Relaxed surfaces of Ir3Y4 (I4/mmm)

Miller indices refer to the conventional cell with roughly a = 3.5 Å, c = 25.7 Å. A slab's termination, or an adsorbate's site, needn't be the most stable one. Unless it was free, the lattice is the bulk crystal's, which may come from another functional.

A (001) slab (Ir3Y4), relaxed in RPBE:
7
Lattice="3.3944 0 0 0 3.3944 0 0 0 25.7145" pbc="T T F"
Y 0 0 7.623
Ir 1.697 1.697 9.192
Y 0 0 11.097
Ir 1.697 1.697 12.857
Y 0 0 14.618
Ir 1.697 1.697 16.523
Y 0 0 18.092

A (001) slab with CO added as an adsorbate (CIr12OY16), relaxed in RPBE with the first 16 atoms held:
30
Lattice="6.7889 0 0 0 6.7889 0 0 0 25.7145" pbc="T T F"
Y 0 0 6.373
Y 3.394 0 6.373
Y 0 3.394 6.373
Y 3.394 3.394 6.373
Ir 1.697 1.697 7.942
Ir 5.092 1.697 7.942
Ir 1.697 5.092 7.942
Ir 5.092 5.092 7.942
Y 0 0 9.847
Y 3.394 0 9.847
Y 0 3.394 9.847
Y 3.394 3.394 9.847
Ir 1.697 1.697 11.607
Ir 5.092 1.697 11.607
Ir 1.697 5.092 11.607
Ir 5.092 5.092 11.607
Y 3.398 0.004 13.369
Y 6.785 0.004 13.369
Y 3.401 3.39 13.394
Y 6.783 3.39 13.394
Ir 1.697 5.05 15.107
Ir 1.697 1.688 15.24
Ir 5.092 1.703 15.17
Ir 5.092 5.108 15.217
Y 0.027 6.762 16.816
Y 3.368 6.762 16.816
Y 0.033 3.443 16.907
Y 3.361 3.443 16.907
C 1.697 5.171 17.566
O 1.697 3.919 18.281
